Relaxed structures from a DFT study of Ta on Ir's site at the 1/2⟨110⟩ 60° dislocation in Ir (Fm-3m)

They can include metastable forms and reference structures, such as a clean host or a free molecule. Learned potentials proposed many of the starting structures, and made any amorphous part.

The defect in the dipole's cell (Ir629Ta), relaxed in PBEsol with the first 429 atoms held:
630
Lattice="41.2196 0 -0.6772 1.2199 26.5685 0.7014 0 0 8.1259" pbc="T T T"
Ir 34.02 0.874 -0.262
Ir 29.19 1.041 -0.292
Ir 24.336 1.26 -0.314
Ir 38.848 0.854 -0.192
Ir 35.643 3.057 -0.193
Ir 30.854 3.17 -0.224
Ir 26.027 3.374 -0.24
Ir 32.51 5.323 -0.163
Ir 27.737 5.492 -0.171
Ir 22.82 5.698 -0.175
Ir 40.429 3.069 -0.131
Ir 37.247 5.254 -0.142
Ir 34.148 7.5 -0.118
Ir 38.822 7.468 -0.115
Ir 29.502 7.641 -0.119
Ir 24.94 7.872 -0.109
Ir 20.484 8.04 -0.073
Ir 35.735 9.694 -0.085
Ir 40.367 9.702 -0.11
Ir 31.114 9.81 -0.072
Ir 26.536 10.019 -0.053
Ir 37.292 11.902 -0.063
Ir 38.824 14.131 -0.053
Ir 40.341 16.377 -0.074
Ir 41.806 18.627 -0.056
Ir 16.011 7.983 0.024
Ir 32.693 11.983 -0.032
Ir 28.119 12.183 -0.007
Ir 34.266 14.157 0.003
Ir 29.71 14.351 0.036
Ir 35.823 16.353 0.028
Ir 31.289 16.51 0.081
Ir 37.31 18.581 0.092
Ir 32.864 18.65 0.14
Ir 28.342 18.902 0.157
Ir 35.217 20.875 0.216
Ir 30.177 21.048 0.21
Ir 11.497 7.925 0.259
Ir 40.238 20.882 0.269
Ir 36.831 23.016 0.337
Ir 31.897 23.159 0.285
Ir 27.056 23.379 0.269
Ir 28.732 25.497 0.338
Ir 8.376 9.992 0.387
Ir 5.27 12.09 0.448
Ir 6.76 14.384 0.36
Ir 3.665 16.476 0.445
Ir 38.463 25.213 0.425
Ir 33.594 25.281 0.363
Ir 2.274 7.549 0.544
Ir 6.922 7.704 0.468
Ir 3.773 9.811 0.503
Ir 2.172 14.21 0.516
Ir 41.779 23.073 0.463
Ir 2.463 0.949 0.604
Ir 3.997 3.19 0.607
Ir 0.762 5.301 0.563
Ir 5.506 5.436 0.586
Ir 0.671 11.952 0.553
Ir 7.292 1.122 0.678
Ir 8.803 3.365 0.669
Ir 10.305 5.602 0.677
Ir 13.699 3.519 0.879
Ir 21.9 1.357 1.022
Ir 18.641 3.585 1.041
Ir 36.431 0.846 1.119
Ir 31.609 0.943 1.074
Ir 26.766 1.15 1.052
Ir 33.252 3.097 1.143
Ir 28.447 3.265 1.122
Ir 23.597 3.489 1.104
Ir 15.245 5.711 1.092
Ir 38.034 3.048 1.187
Ir 34.88 5.274 1.2
Ir 39.614 5.263 1.228
Ir 30.131 5.398 1.186
Ir 25.317 5.599 1.183
Ir 20.22 5.746 1.175
Ir 36.484 7.469 1.239
Ir 41.159 7.496 1.235
Ir 31.819 7.558 1.235
Ir 27.206 7.746 1.238
Ir 18.258 8.008 1.315
Ir 22.705 7.995 1.259
Ir 33.421 9.737 1.276
Ir 38.051 9.682 1.26
Ir 28.818 9.905 1.289
Ir 24.265 10.141 1.319
Ir 34.992 11.925 1.309
Ir 39.591 11.913 1.266
Ir 30.401 12.073 1.334
Ir 36.546 14.123 1.334
Ir 41.104 14.159 1.255
Ir 38.084 16.353 1.338
Ir 3.972 20.985 1.343
Ir 2.131 25.277 1.271
Ir 25.842 12.299 1.363
Ir 31.987 14.239 1.375
Ir 27.432 14.466 1.405
Ir 33.558 16.403 1.414
Ir 39.549 18.618 1.397
Ir 5.482 23.209 1.39
Ir 6.988 25.452 1.382
Ir 13.752 7.978 1.495
Ir 29.015 16.632 1.451
Ir 35.088 18.574 1.476
Ir 30.62 18.785 1.506
Ir 32.638 20.94 1.566
Ir 37.769 20.859 1.583
Ir 27.77 21.151 1.564
Ir 29.471 23.274 1.63
Ir 9.222 7.81 1.74
Ir 10.664 10.097 1.656
Ir 7.565 12.187 1.735
Ir 5.95 16.577 1.71
Ir 39.316 23.04 1.737
Ir 34.341 23.053 1.656
Ir 36.027 25.218 1.743
Ir 31.159 25.386 1.703
Ir 26.309 25.604 1.682
Ir 6.079 9.893 1.807
Ir 4.466 14.286 1.794
Ir 40.907 25.24 1.843
Ir 0.049 0.886 1.904
Ir 1.602 3.119 1.934
Ir 3.131 5.362 1.928
Ir 4.603 7.618 1.871
Ir 1.461 9.747 1.895
Ir 2.972 12.011 1.86
Ir 1.386 16.41 1.887
Ir 2.84 18.652 1.851
Ir 4.875 1.031 1.997
Ir 6.399 3.274 1.99
Ir 7.892 5.521 1.958
Ir 11.224 3.461 2.081
Ir 16.165 3.555 2.34
Ir 12.782 5.647 2.277
Ir 34.02 0.874 2.447
Ir 29.19 1.041 2.416
Ir 24.336 1.26 2.395
Ir 21.138 3.581 2.435
Ir 1.477 20.935 2.418
Ir 38.848 0.854 2.517
Ir 35.643 3.057 2.515
Ir 30.854 3.17 2.485
Ir 26.027 3.374 2.469
Ir 32.51 5.323 2.546
Ir 27.737 5.492 2.538
Ir 17.706 5.741 2.507
Ir 22.82 5.698 2.534
Ir 40.429 3.069 2.577
Ir 37.247 5.254 2.567
Ir 34.148 7.5 2.59
Ir 38.822 7.468 2.594
Ir 29.502 7.641 2.589
Ir 24.94 7.872 2.6
Ir 20.484 8.04 2.636
Ir 35.735 9.694 2.624
Ir 40.367 9.702 2.598
Ir 31.114 9.81 2.636
Ir 37.292 11.902 2.645
Ir 40.341 16.377 2.635
Ir 16.011 7.983 2.732
Ir 26.536 10.019 2.656
Ir 32.693 11.983 2.677
Ir 28.119 12.183 2.702
Ir 38.824 14.131 2.655
Ir 34.266 14.157 2.712
Ir 29.71 14.351 2.745
Ir 35.823 16.353 2.737
Ir 41.806 18.627 2.653
Ir 3.046 23.114 2.665
Ir 4.559 25.355 2.693
Ir 31.289 16.51 2.79
Ir 37.31 18.581 2.8
Ir 32.864 18.65 2.849
Ir 28.342 18.902 2.866
Ir 35.217 20.875 2.925
Ir 30.177 21.048 2.919
Ir 11.497 7.925 2.968
Ir 40.238 20.882 2.977
Ir 36.831 23.016 3.045
Ir 31.897 23.159 2.993
Ir 27.056 23.379 2.977
Ir 28.732 25.497 3.046
Ir 8.376 9.992 3.096
Ir 6.76 14.384 3.069
Ir 5.106 18.754 3.079
Ir 38.463 25.213 3.134
Ir 33.594 25.281 3.072
Ir 6.922 7.704 3.177
Ir 3.773 9.811 3.212
Ir 5.27 12.09 3.156
Ir 2.172 14.21 3.225
Ir 3.665 16.476 3.154
Ir 41.779 23.073 3.171
Ir 2.463 0.949 3.312
Ir 3.997 3.19 3.316
Ir 0.762 5.301 3.272
Ir 5.506 5.436 3.295
Ir 2.274 7.549 3.253
Ir 0.671 11.952 3.262
Ir 7.292 1.122 3.386
Ir 8.803 3.365 3.377
Ir 10.305 5.602 3.386
Ir 13.699 3.519 3.587
Ir 21.9 1.357 3.731
Ir 18.641 3.585 3.749
Ir 36.431 0.846 3.828
Ir 31.609 0.943 3.783
Ir 26.766 1.15 3.761
Ir 28.447 3.265 3.831
Ir 23.597 3.489 3.813
Ir 15.245 5.711 3.801
Ir 38.034 3.048 3.895
Ir 33.252 3.097 3.852
Ir 34.88 5.274 3.908
Ir 39.614 5.263 3.937
Ir 30.131 5.398 3.894
Ir 25.317 5.599 3.892
Ir 20.22 5.746 3.883
Ir 36.484 7.469 3.947
Ir 41.159 7.496 3.944
Ir 31.819 7.558 3.943
Ir 27.206 7.746 3.947
Ir 18.258 8.008 4.023
Ir 22.705 7.995 3.968
Ir 33.421 9.737 3.985
Ir 38.051 9.682 3.968
Ir 28.818 9.905 3.998
Ir 24.265 10.141 4.028
Ir 34.992 11.925 4.018
Ir 39.591 11.913 3.974
Ir 30.401 12.073 4.043
Ir 36.546 14.123 4.043
Ir 41.104 14.159 3.963
Ir 38.084 16.353 4.047
Ir 2.131 25.277 3.98
Ir 25.842 12.299 4.071
Ir 31.987 14.239 4.084
Ir 27.432 14.466 4.114
Ir 33.558 16.403 4.122
Ir 39.549 18.618 4.106
Ir 3.972 20.985 4.051
Ir 5.482 23.209 4.098
Ir 6.988 25.452 4.091
Ir 13.752 7.978 4.203
Ir 29.015 16.632 4.16
Ir 35.088 18.574 4.184
Ir 30.62 18.785 4.215
Ir 32.638 20.94 4.275
Ir 37.769 20.859 4.292
Ir 27.77 21.151 4.273
Ir 29.471 23.274 4.339
Ir 9.222 7.81 4.449
Ir 10.664 10.097 4.365
Ir 7.565 12.187 4.444
Ir 5.95 16.577 4.419
Ir 39.316 23.04 4.446
Ir 34.341 23.053 4.365
Ir 31.159 25.386 4.411
Ir 26.309 25.604 4.39
Ir 6.079 9.893 4.516
Ir 4.466 14.286 4.503
Ir 36.027 25.218 4.452
Ir 0.049 0.886 4.613
Ir 1.602 3.119 4.642
Ir 3.131 5.362 4.637
Ir 4.603 7.618 4.579
Ir 1.461 9.747 4.604
Ir 2.972 12.011 4.569
Ir 1.386 16.41 4.595
Ir 2.84 18.652 4.56
Ir 40.907 25.24 4.552
Ir 4.875 1.031 4.705
Ir 6.399 3.274 4.699
Ir 7.892 5.521 4.667
Ir 11.224 3.461 4.79
Ir 16.165 3.555 5.048
Ir 12.782 5.647 4.985
Ir 29.19 1.041 5.125
Ir 24.336 1.26 5.103
Ir 21.138 3.581 5.144
Ir 1.477 20.935 5.127
Ir 34.02 0.874 5.156
Ir 38.848 0.854 5.226
Ir 35.643 3.057 5.224
Ir 30.854 3.17 5.194
Ir 26.027 3.374 5.178
Ir 27.737 5.492 5.246
Ir 17.706 5.741 5.216
Ir 22.82 5.698 5.243
Ir 40.429 3.069 5.286
Ir 32.51 5.323 5.254
Ir 37.247 5.254 5.275
Ir 34.148 7.5 5.299
Ir 38.822 7.468 5.302
Ir 29.502 7.641 5.298
Ir 24.94 7.872 5.308
Ir 20.484 8.04 5.344
Ir 35.735 9.694 5.333
Ir 40.367 9.702 5.307
Ir 31.114 9.81 5.345
Ir 40.341 16.377 5.343
Ir 16.011 7.983 5.441
Ir 26.536 10.019 5.365
Ir 37.292 11.902 5.354
Ir 32.693 11.983 5.385
Ir 28.119 12.183 5.411
Ir 38.824 14.131 5.364
Ir 34.266 14.157 5.42
Ir 35.823 16.353 5.446
Ir 41.806 18.627 5.361
Ir 3.046 23.114 5.374
Ir 4.559 25.355 5.402
Ir 29.71 14.351 5.454
Ir 31.289 16.51 5.499
Ir 37.31 18.581 5.509
Ir 32.864 18.65 5.557
Ir 28.342 18.902 5.574
Ir 35.217 20.875 5.634
Ir 30.177 21.048 5.628
Ir 11.497 7.925 5.676
Ir 40.238 20.882 5.686
Ir 31.897 23.159 5.702
Ir 27.056 23.379 5.686
Ir 8.376 9.992 5.804
Ir 6.76 14.384 5.778
Ir 5.106 18.754 5.788
Ir 36.831 23.016 5.754
Ir 38.463 25.213 5.842
Ir 33.594 25.281 5.78
Ir 28.732 25.497 5.755
Ir 6.922 7.704 5.885
Ir 3.773 9.811 5.921
Ir 5.27 12.09 5.865
Ir 2.172 14.21 5.933
Ir 3.665 16.476 5.862
Ir 41.779 23.073 5.88
Ir 2.463 0.949 6.021
Ir 3.997 3.19 6.024
Ir 0.762 5.301 5.981
Ir 5.506 5.436 6.003
Ir 2.274 7.549 5.961
Ir 0.671 11.952 5.971
Ir 7.292 1.122 6.095
Ir 8.803 3.365 6.086
Ir 10.305 5.602 6.094
Ir 13.699 3.519 6.296
Ir 21.9 1.357 6.439
Ir 36.431 0.846 6.537
Ir 31.609 0.943 6.492
Ir 26.766 1.15 6.47
Ir 28.447 3.265 6.539
Ir 23.597 3.489 6.521
Ir 18.641 3.585 6.458
Ir 15.245 5.711 6.509
Ir 38.034 3.048 6.604
Ir 33.252 3.097 6.561
Ir 34.88 5.274 6.617
Ir 39.614 5.263 6.645
Ir 30.131 5.398 6.603
Ir 25.317 5.599 6.6
Ir 20.22 5.746 6.592
Ir 36.484 7.469 6.656
Ir 41.159 7.496 6.652
Ir 31.819 7.558 6.652
Ir 27.206 7.746 6.655
Ir 18.258 8.008 6.732
Ir 22.705 7.995 6.677
Ir 33.421 9.737 6.694
Ir 38.051 9.682 6.677
Ir 28.818 9.905 6.707
Ir 24.265 10.141 6.737
Ir 34.992 11.925 6.726
Ir 39.591 11.913 6.683
Ir 41.104 14.159 6.672
Ir 2.131 25.277 6.689
Ir 30.401 12.073 6.752
Ir 25.842 12.299 6.78
Ir 36.546 14.123 6.752
Ir 31.987 14.239 6.792
Ir 27.432 14.466 6.823
Ir 33.558 16.403 6.831
Ir 38.084 16.353 6.755
Ir 39.549 18.618 6.814
Ir 3.972 20.985 6.76
Ir 5.482 23.209 6.807
Ir 6.988 25.452 6.799
Ir 13.752 7.978 6.912
Ir 29.015 16.632 6.869
Ir 35.088 18.574 6.893
Ir 30.62 18.785 6.923
Ir 32.638 20.94 6.983
Ir 37.769 20.859 7.001
Ir 27.77 21.151 6.981
Ir 29.471 23.274 7.048
Ir 10.664 10.097 7.074
Ir 5.95 16.577 7.128
Ir 34.341 23.053 7.074
Ir 31.159 25.386 7.12
Ir 26.309 25.604 7.099
Ir 9.222 7.81 7.158
Ir 6.079 9.893 7.224
Ir 7.565 12.187 7.153
Ir 4.466 14.286 7.211
Ir 39.316 23.04 7.155
Ir 36.027 25.218 7.16
Ir 0.049 0.886 7.322
Ir 3.131 5.362 7.346
Ir 4.603 7.618 7.288
Ir 1.461 9.747 7.313
Ir 2.972 12.011 7.277
Ir 1.386 16.41 7.304
Ir 2.84 18.652 7.269
Ir 40.907 25.24 7.261
Ir 4.875 1.031 7.414
Ir 1.602 3.119 7.351
Ir 6.399 3.274 7.407
Ir 7.892 5.521 7.376
Ir 11.224 3.461 7.498
Ir 12.782 5.647 7.694
Ir 16.165 3.555 7.757
Ir 1.477 20.935 7.836
Ir 21.138 3.581 7.852
Ir 17.706 5.741 7.925
Ir 3.046 23.114 8.083
Ir 4.559 25.355 8.11
Ir 5.106 18.754 8.497
Ir 21.998 10.229 -0.011
Ir 23.565 12.402 0.024
Ir 17.474 10.241 0.074
Ir 19.006 12.481 0.069
Ir 25.147 14.569 0.064
Ir 15.954 14.685 0.139
Ir 20.556 14.694 0.09
Ir 26.729 16.739 0.107
Ir 22.121 16.885 0.119
Ir 12.945 10.178 0.213
Ir 14.444 12.431 0.158
Ir 11.351 14.57 0.23
Ir 23.718 19.074 0.158
Ir 25.386 21.242 0.206
Ir 9.858 12.287 0.304
Ir 23.893 25.695 0.314
Ir 12.145 1.304 0.774
Ir 17.029 1.388 0.948
Ir 19.733 10.259 1.378
Ir 21.286 12.467 1.398
Ir 22.853 14.648 1.431
Ir 15.215 10.217 1.49
Ir 16.725 12.463 1.461
Ir 13.652 14.638 1.535
Ir 18.259 14.681 1.452
Ir 24.43 16.826 1.469
Ir 15.173 16.896 1.511
Ir 19.802 16.922 1.478
Ir 12.014 19.036 1.525
Ir 26.037 19 1.512
Ir 16.707 19.133 1.534
Ir 21.408 19.121 1.499
Ir 8.785 21.143 1.481
Ir 13.538 21.286 1.501
Ir 18.27 21.351 1.529
Ir 10.289 23.389 1.457
Ir 15.068 23.547 1.501
Ir 11.817 25.632 1.455
Ir 12.153 12.372 1.579
Ir 9.053 14.482 1.645
Ir 10.543 16.766 1.584
Ir 7.398 18.868 1.625
Ir 23.011 21.308 1.555
Ir 24.654 23.469 1.613
Ir 19.866 23.557 1.581
Ir 16.654 25.747 1.566
Ir 21.483 25.75 1.647
Ir 9.719 1.218 2.072
Ir 14.584 1.355 2.225
Ir 19.47 1.399 2.348
Ir 21.997 10.229 2.698
Ir 23.565 12.402 2.733
Ir 17.474 10.244 2.783
Ir 19.006 12.479 2.779
Ir 25.147 14.57 2.772
Ir 15.954 14.683 2.848
Ir 20.549 14.696 2.799
Ir 26.728 16.741 2.816
Ir 17.489 16.918 2.849
Ir 22.117 16.892 2.828
Ir 6.394 21.055 2.807
Ir 11.167 21.219 2.849
Ir 7.887 23.302 2.781
Ir 12.689 23.464 2.837
Ir 9.406 25.545 2.773
Ir 12.945 10.176 2.921
Ir 14.445 12.428 2.865
Ir 11.348 14.57 2.937
Ir 12.856 16.839 2.897
Ir 9.706 18.96 2.924
Ir 14.364 19.095 2.872
Ir 19.052 19.143 2.864
Ir 23.72 19.074 2.869
Ir 25.383 21.241 2.916
Ir 15.902 21.34 2.871
Ir 20.639 21.344 2.899
Ir 17.474 23.556 2.904
Ir 14.231 25.706 2.859
Ir 9.858 12.285 3.013
Ir 8.243 16.678 2.994
Ir 22.262 23.53 2.952
Ir 23.895 25.696 3.022
Ir 19.069 25.765 2.969
Ir 12.145 1.306 3.484
Ir 17.029 1.387 3.657
Ir 19.733 10.257 4.088
Ir 21.285 12.468 4.106
Ir 22.852 14.649 4.138
Ir 15.216 10.219 4.199
Ir 16.726 12.47 4.17
Ir 13.64 14.613 4.242
Ir 18.252 14.703 4.173
Ir 24.429 16.827 4.177
Ir 15.169 16.889 4.221
Ir 19.803 16.921 4.19
Ir 12.034 19.034 4.244
Ir 26.039 19.001 4.222
Ta 16.708 19.135 4.217
Ir 21.386 19.123 4.22
Ir 8.787 21.142 4.189
Ir 13.536 21.286 4.212
Ir 18.273 21.356 4.239
Ir 10.29 23.388 4.164
Ir 15.08 23.527 4.222
Ir 11.819 25.631 4.163
Ir 12.154 12.372 4.288
Ir 10.547 16.769 4.292
Ir 7.396 18.868 4.335
Ir 23.005 21.306 4.263
Ir 24.653 23.468 4.322
Ir 19.888 23.58 4.29
Ir 16.652 25.742 4.274
Ir 9.053 14.483 4.354
Ir 21.484 25.75 4.356
Ir 9.719 1.219 4.78
Ir 14.584 1.355 4.933
Ir 19.47 1.399 5.057
Ir 21.997 10.229 5.406
Ir 23.565 12.402 5.441
Ir 17.474 10.244 5.491
Ir 19.006 12.479 5.484
Ir 25.147 14.57 5.481
Ir 20.549 14.696 5.508
Ir 26.728 16.74 5.525
Ir 22.117 16.891 5.537
Ir 6.395 21.055 5.515
Ir 7.887 23.302 5.489
Ir 12.689 23.464 5.546
Ir 9.407 25.545 5.481
Ir 12.945 10.176 5.63
Ir 14.444 12.428 5.577
Ir 11.349 14.57 5.649
Ir 15.953 14.683 5.555
Ir 12.856 16.84 5.604
Ir 17.489 16.916 5.555
Ir 9.706 18.96 5.629
Ir 14.365 19.095 5.577
Ir 19.052 19.142 5.57
Ir 23.72 19.074 5.573
Ir 11.167 21.219 5.558
Ir 25.383 21.241 5.623
Ir 15.901 21.341 5.578
Ir 20.639 21.343 5.606
Ir 17.474 23.556 5.611
Ir 14.23 25.706 5.562
Ir 9.858 12.286 5.722
Ir 8.242 16.679 5.702
Ir 22.261 23.531 5.664
Ir 23.895 25.696 5.731
Ir 19.07 25.765 5.68
Ir 12.147 1.304 6.195
Ir 17.029 1.388 6.366
Ir 19.733 10.259 6.798
Ir 21.286 12.467 6.813
Ir 22.853 14.649 6.846
Ir 15.215 10.217 6.908
Ir 16.725 12.463 6.879
Ir 13.653 14.638 6.948
Ir 18.257 14.681 6.89
Ir 24.43 16.826 6.885
Ir 15.173 16.896 6.93
Ir 19.802 16.922 6.903
Ir 26.037 19.001 6.932
Ir 16.708 19.132 6.902
Ir 21.407 19.123 6.938
Ir 8.785 21.143 6.897
Ir 13.537 21.285 6.925
Ir 18.27 21.351 6.948
Ir 10.289 23.389 6.872
Ir 15.069 23.546 6.941
Ir 11.817 25.632 6.871
Ir 12.153 12.372 6.997
Ir 10.544 16.766 7.001
Ir 7.398 18.868 7.045
Ir 12.013 19.035 6.964
Ir 23.011 21.309 6.972
Ir 24.654 23.469 7.031
Ir 19.866 23.556 6.994
Ir 16.654 25.747 6.982
Ir 9.053 14.482 7.063
Ir 21.483 25.75 7.065
Ir 9.716 1.219 7.489
Ir 14.583 1.357 7.642
Ir 19.469 1.398 7.765
Ir 6.393 21.056 8.224
Ir 7.886 23.302 8.198
Ir 9.406 25.545 8.19
Ir 12.858 16.843 8.313
Ir 17.488 16.922 8.266
Ir 9.708 18.96 8.34
Ir 14.371 19.097 8.287
Ir 19.046 19.14 8.28
Ir 11.161 21.224 8.266
Ir 15.902 21.334 8.286
Ir 20.637 21.341 8.316
Ir 12.681 23.466 8.254
Ir 17.471 23.552 8.321
Ir 14.232 25.703 8.274
Ir 8.241 16.678 8.411
Ir 22.259 23.53 8.371
Ir 19.07 25.763 8.387

The defect in the perfect supercell (Ir242Ta), relaxed in PBEsol with the first 39 atoms held:
243
Lattice="21.1117 0 1.3543 11.7287 19.9043 1.3543 0 0 8.1259" pbc="T T T"
Ir 7.037 6.635 1.354
Ir 8.601 8.846 1.354
Ir 7.819 4.423 2.709
Ir 9.383 6.635 2.709
Ir 6.255 8.846 2.709
Ir 10.947 8.846 2.709
Ir 25.021 8.846 2.709
Ir 17.202 11.058 2.709
Ir 21.894 11.058 2.709
Ir 18.766 13.27 2.709
Ir 20.33 15.481 2.709
Ir 7.037 6.635 4.063
Ir 8.601 8.846 4.063
Ir 19.548 11.058 4.063
Ir 21.112 13.27 4.063
Ir 7.819 4.423 5.417
Ir 9.383 6.635 5.417
Ir 6.255 8.846 5.417
Ir 10.947 8.846 5.417
Ir 25.021 8.846 5.417
Ir 17.202 11.058 5.417
Ir 21.894 11.058 5.417
Ir 18.766 13.27 5.417
Ir 20.33 15.481 5.417
Ir 7.037 6.635 6.772
Ir 8.601 8.846 6.772
Ir 19.548 11.058 6.772
Ir 21.112 13.27 6.772
Ir 7.819 4.423 8.126
Ir 9.383 6.635 8.126
Ir 6.255 8.846 8.126
Ir 10.947 8.846 8.126
Ir 25.021 8.846 8.126
Ir 17.202 11.058 8.126
Ir 21.894 11.058 8.126
Ir 18.766 13.27 8.126
Ir 20.33 15.481 8.126
Ir 19.548 11.058 9.48
Ir 21.112 13.27 9.48
Ir 2.371 -0.001 1.365
Ir 7.036 0 1.355
Ir 11.723 -0.001 1.352
Ir 16.412 0 1.353
Ir 3.913 2.214 1.354
Ir 8.601 2.211 1.354
Ir 13.293 2.21 1.354
Ir 17.98 2.217 1.353
Ir 5.475 4.425 1.354
Ir 10.164 4.423 1.354
Ir 14.857 4.423 1.354
Ir 11.728 6.635 1.354
Ir 16.418 6.64 1.352
Ir 13.293 8.845 1.354
Ir 10.164 11.056 1.354
Ir 14.855 11.06 1.353
Ir 11.731 13.264 1.353
Ir 13.292 15.481 1.354
Ir 0 -0.002 2.709
Ir 4.694 0.001 2.709
Ir 9.383 0 2.71
Ir 14.048 0 2.72
Ir 18.767 0.001 2.683
Ir 1.562 2.208 2.708
Ir 6.258 2.213 2.708
Ir 10.943 2.213 2.708
Ir 15.639 2.21 2.712
Ir 20.327 2.209 2.708
Ir 3.128 4.423 2.708
Ir 12.509 4.425 2.708
Ir 17.192 4.447 2.719
Ir 21.892 4.422 2.707
Ir 4.692 6.635 2.709
Ir 14.072 6.636 2.708
Ir 18.767 6.639 2.708
Ir 23.458 6.635 2.709
Ir 15.638 8.847 2.71
Ir 20.33 8.848 2.709
Ir 7.818 11.056 2.709
Ir 12.511 11.058 2.71
Ir 26.584 11.056 2.709
Ir 9.382 13.265 2.708
Ir 14.076 13.268 2.708
Ir 23.456 13.268 2.709
Ir 28.149 13.266 2.711
Ir 10.955 15.457 2.72
Ir 15.64 15.48 2.708
Ir 25.018 15.48 2.71
Ir 29.713 15.48 2.709
Ir 12.509 17.693 2.712
Ir 17.205 17.692 2.708
Ir 21.893 17.692 2.709
Ir 26.584 17.693 2.708
Ir 31.279 17.686 2.708
Ir 2.372 -0.001 4.052
Ir 7.037 0 4.062
Ir 11.726 0 4.062
Ir 16.42 0.002 4.062
Ir 3.913 2.215 4.062
Ir 8.6 2.213 4.063
Ir 13.289 2.217 4.062
Ir 17.981 2.211 4.063
Ir 5.475 4.424 4.063
Ir 10.164 4.424 4.063
Ir 14.85 4.425 4.063
Ir 19.545 4.421 4.063
Ir 11.727 6.636 4.063
Ir 16.419 6.638 4.063
Ir 21.112 6.636 4.062
Ir 13.291 8.848 4.063
Ir 17.985 8.85 4.063
Ir 22.676 8.847 4.063
Ir 10.164 11.054 4.063
Ir 14.858 11.057 4.063
Ir 24.239 11.058 4.064
Ir 11.73 13.267 4.063
Ir 16.422 13.269 4.063
Ir 25.803 13.269 4.064
Ir 13.299 15.479 4.063
Ir 17.984 15.48 4.063
Ir 22.674 15.48 4.063
Ir 27.368 15.482 4.061
Ir 14.86 17.688 4.064
Ir 19.549 17.691 4.063
Ir 24.236 17.69 4.064
Ir 28.933 17.697 4.065
Ir 0.008 0 5.418
Ir 4.697 0.001 5.419
Ir 9.384 0 5.417
Ir 14.05 0.001 5.407
Ir 18.764 -0.001 5.442
Ir 1.565 2.211 5.417
Ir 6.256 2.213 5.417
Ir 10.944 2.212 5.418
Ir 15.64 2.211 5.414
Ir 20.328 2.208 5.415
Ir 3.131 4.424 5.416
Ir 12.509 4.424 5.418
Ir 17.194 4.448 5.406
Ir 21.893 4.422 5.419
Ir 4.693 6.636 5.417
Ir 14.073 6.636 5.418
Ir 18.767 6.639 5.418
Ir 23.458 6.635 5.416
Ir 15.638 8.847 5.416
Ir 20.331 8.848 5.417
Ir 7.819 11.056 5.417
Ir 12.51 11.058 5.416
Ir 26.585 11.057 5.418
Ir 9.382 13.265 5.418
Ir 14.077 13.268 5.418
Ir 23.457 13.269 5.417
Ir 28.149 13.269 5.418
Ir 10.956 15.458 5.407
Ir 15.64 15.48 5.419
Ir 25.021 15.481 5.418
Ir 29.716 15.483 5.418
Ir 12.51 17.694 5.414
Ir 17.206 17.691 5.418
Ir 21.891 17.691 5.418
Ir 26.586 17.696 5.418
Ir 31.279 17.693 5.417
Ir 2.349 0 6.771
Ir 7.037 0 6.772
Ir 11.725 0 6.774
Ir 16.414 0 6.773
Ir 3.908 2.212 6.771
Ir 8.601 2.211 6.771
Ir 13.294 2.21 6.771
Ir 17.982 2.218 6.772
Ir 5.474 4.424 6.771
Ir 10.164 4.423 6.772
Ir 14.857 4.423 6.772
Ir 19.547 4.424 6.772
Ir 11.729 6.635 6.772
Ir 16.418 6.64 6.773
Ir 21.111 6.638 6.77
Ir 13.293 8.845 6.772
Ir 17.985 8.848 6.772
Ir 22.677 8.848 6.771
Ir 10.164 11.056 6.772
Ir 14.856 11.059 6.772
Ir 24.24 11.058 6.771
Ir 11.731 13.264 6.774
Ir 16.421 13.269 6.772
Ir 25.803 13.269 6.772
Ir 13.292 15.481 6.772
Ir 17.985 15.481 6.772
Ir 22.674 15.479 6.772
Ir 27.368 15.483 6.774
Ir 14.855 17.694 6.772
Ir 19.548 17.693 6.772
Ir 24.236 17.69 6.772
Ir 28.933 17.696 6.772
Ir 0.006 0 8.124
Ir 4.695 0 8.124
Ir 9.383 0 8.125
Ir 14.071 0 8.126
Ta 18.766 0 8.126
Ir 1.565 2.211 8.124
Ir 6.256 2.212 8.125
Ir 10.946 2.212 8.126
Ir 15.638 2.213 8.125
Ir 20.331 2.214 8.124
Ir 3.131 4.424 8.127
Ir 12.51 4.423 8.126
Ir 17.202 4.427 8.125
Ir 21.909 4.446 8.125
Ir 4.693 6.636 8.126
Ir 14.074 6.634 8.126
Ir 18.766 6.634 8.125
Ir 23.458 6.636 8.125
Ir 15.638 8.849 8.126
Ir 20.331 8.848 8.126
Ir 7.819 11.057 8.126
Ir 12.511 11.055 8.126
Ir 26.586 11.058 8.126
Ir 9.383 13.271 8.126
Ir 14.075 13.27 8.126
Ir 23.456 13.268 8.126
Ir 28.151 13.267 8.125
Ir 10.947 15.478 8.126
Ir 15.639 15.481 8.126
Ir 25.019 15.48 8.125
Ir 29.714 15.48 8.127
Ir 12.511 17.692 8.126
Ir 17.203 17.692 8.126
Ir 21.893 17.692 8.127
Ir 26.584 17.693 8.128
Ir 31.28 17.687 8.127
Ir 19.547 4.424 9.479
Ir 21.11 6.637 9.481
Ir 17.985 8.848 9.48
Ir 22.675 8.847 9.48
Ir 24.241 11.059 9.48
Ir 16.421 13.269 9.48
Ir 25.803 13.269 9.481
Ir 17.985 15.481 9.48
Ir 22.675 15.48 9.481
Ir 27.352 15.459 9.481
Ir 14.855 17.694 9.481
Ir 19.548 17.693 9.481
Ir 24.241 17.692 9.481
Ir 28.929 17.691 9.482
